Relaxed structures from a DFT study of the aqueous cleavage of the Ge-O bond of Ge(OH)3-OSi(OH)3 (a cluster model of SiGe's oxide) by HCl; 3 further explicit waters, its parts already together

They can include metastable forms and fragments. Learned potentials proposed many of the starting structures.

The reactants' complex (1 Cl, 1 Ge, 13 H, 10 O and 1 Si atoms, singlet), relaxed in B3LYP-D4 in a continuum of water:
26
pbc="F F F"
O 2.896 0.703 -0.065
Si 1.545 1.267 0.648
O 1.954 2.533 1.594
O 0.515 1.816 -0.497
O 0.838 0.11 1.561
Ge -0.289 -1.237 1.527
O -0.349 -2.02 -0.065
O 0.172 -2.477 2.695
O -1.869 -0.495 1.862
Cl 2.312 -1.93 -1.596
O -2.161 1.322 -0.183
O -1.651 -0.599 -1.863
O 0.472 0.311 -2.873
H 2.813 -0.147 -0.566
H 2.585 2.394 2.316
H -0.46 1.768 -0.341
H 0.542 -2.077 -0.513
H 0.186 -2.149 3.611
H -2.582 -1.143 1.991
H -1.977 0.177 -1.295
H -2.902 1.946 -0.216
H -2.254 0.798 0.647
H -0.809 -0.228 -2.371
H -1.252 -1.241 -1.193
H 0.613 0.999 -2.183
H 1.112 -0.399 -2.631

The products' complex (1 Cl, 1 Ge, 13 H, 10 O and 1 Si atoms, singlet), relaxed in B3LYP-D4 in a continuum of water:
26
pbc="F F F"
O 1.37 -1.994 3.117
Si 0.863 -0.978 1.944
O -0.612 -0.323 2.307
O 2.05 0.134 1.872
O 0.673 -1.676 0.484
Ge 1.582 0.992 -1.852
O 0.217 1.256 -2.939
O 2.04 -0.706 -1.667
O 1.371 1.756 -0.259
Cl 3.265 1.941 -2.814
O -1.207 1.783 0.578
O -2.025 0.468 -1.639
O -1.677 -2.043 -0.602
H 0.82 -2.756 3.352
H -0.786 -0.063 3.225
H 1.952 0.792 1.143
H -0.641 0.955 -2.532
H 1.58 -1.114 -0.888
H 0.415 1.891 -0.017
H -1.614 2.559 0.991
H -1.124 1.102 1.285
H -1.887 1.016 -0.826
H -2.888 0.724 -1.998
H -1.625 -2.692 -1.32
H -0.243 -1.847 0.099
H -1.868 -1.178 -1.044

An intermediate (1 Cl, 1 Ge, 13 H, 10 O and 1 Si atoms, singlet), relaxed in B3LYP-D4 in a continuum of water:
26
pbc="F F F"
O -1.923 -0.81 1.892
Si -0.346 -1.139 1.538
O 0.672 -0.043 2.188
O -0.022 -2.599 2.202
O -0.314 -1.12 -0.083
Ge 0.891 -1.036 -1.395
O 2.211 0.187 -1.235
O -0.208 0.096 -2.367
O 0.897 -2.306 -2.652
Cl 2.395 -2.567 -0.052
O -3.019 1.215 0.364
O 1.156 2.048 0.482
O -1.005 2.046 -0.986
H -2.199 -0.793 2.821
H 0.846 0.787 1.683
H 0.829 -2.986 1.935
H 2.985 -0.217 -0.807
H 0.176 0.365 -3.216
H 1.458 -3.048 -2.372
H -0.714 1.253 -1.604
H -2.702 0.498 0.964
H -3.391 1.896 0.946
H 1.658 2.851 0.69
H 1.704 1.518 -0.148
H -0.222 2.171 -0.359
H -1.811 1.732 -0.429

An intermediate (1 Cl, 1 Ge, 13 H, 10 O and 1 Si atoms, singlet), relaxed in B3LYP-D4 in a continuum of water:
26
pbc="F F F"
O -2.905 1.138 -1.014
Si -1.316 1.373 -0.747
O -0.683 2.227 -1.982
O -1.047 2.18 0.63
O -0.545 -0.111 -0.684
Ge -0.946 -1.748 0.395
O -0.737 -2.643 -1.138
O 0.517 -1.33 1.357
O -2.499 -0.937 0.78
Cl -1.423 -3.642 1.656
O 1.184 1.262 1.79
O 1.669 -0.232 -1.814
O 2.955 1.549 -0.294
H -3.271 0.424 -0.456
H -0.837 1.935 -2.893
H -0.226 1.941 1.141
H -0.83 -3.598 -0.994
H 0.662 -1.969 2.074
H -3.049 -1.47 1.376
H 0.977 0.294 1.748
H 1.397 1.458 2.715
H 3.854 1.314 -0.017
H 0.395 -0.187 -1.179
H 2.054 -1.115 -1.697
H 2.407 1.496 0.526
H 2.243 0.39 -1.28
